Relaxed surfaces of Ni3Cu (I4/mmm)

Miller indices refer to the conventional cell with roughly a = 3.5 Å, c = 6.9 Å. A slab's termination, or an adsorbate's site, needn't be the most stable one. Unless it was free, the lattice is the bulk crystal's, which may come from another functional.

A (314) slab (11 Cu and 33 Ni atoms, net moment 22.5 μB), relaxed in r2SCAN with the first 20 atoms held:
44
Lattice="4.2757 0 0 -1.3994 10.7103 0 0 0 24.8975" pbc="T T F"
Ni 1.399 3.069 10.344
Cu 2.838 8.424 10.344
Ni 3.537 4.217 10.812
Ni 0.7 9.572 10.812
Ni 4.237 0.01 11.279
Cu 1.399 5.366 11.279
Ni 2.099 1.159 11.747
Ni -0.738 6.514 11.747
Cu -0.039 2.307 12.215
Ni 1.399 7.662 12.215
Ni 2.099 3.455 12.683
Ni -0.738 8.81 12.683
Ni -0.039 4.603 13.15
Cu 1.399 9.959 13.15
Ni 0.661 0.397 13.618
Ni 2.099 5.752 13.618
Ni 2.799 1.545 14.086
Cu -0.039 6.9 14.086
Ni 0.661 2.693 14.553
Ni 2.099 8.048 14.553
Ni 0.679 0.425 7.22
Ni 2.833 1.54 7.639
Ni 0.685 2.686 8.048
Ni 2.11 8.065 8.099
Cu 2.824 3.867 8.426
Ni -0.009 9.171 8.496
Ni 2.106 10.303 8.888
Ni 0.683 4.969 8.96
Ni 2.821 6.119 9.396
Cu 1.393 0.758 9.453
Ni 0.677 7.254 9.821
Ni 3.532 1.931 9.881
Cu 2.799 3.853 14.988
Ni -0.01 9.217 15.045
Ni 0.67 5.005 15.48
Ni 2.116 10.358 15.48
Cu 1.37 0.75 16.02
Ni 2.836 6.155 15.986
Ni 3.509 1.931 16.384
Ni 0.698 7.279 16.363
Ni 1.373 3.07 16.83
Cu 2.825 8.431 16.827
Ni 3.534 4.188 17.26
Cu 1.386 5.343 17.733
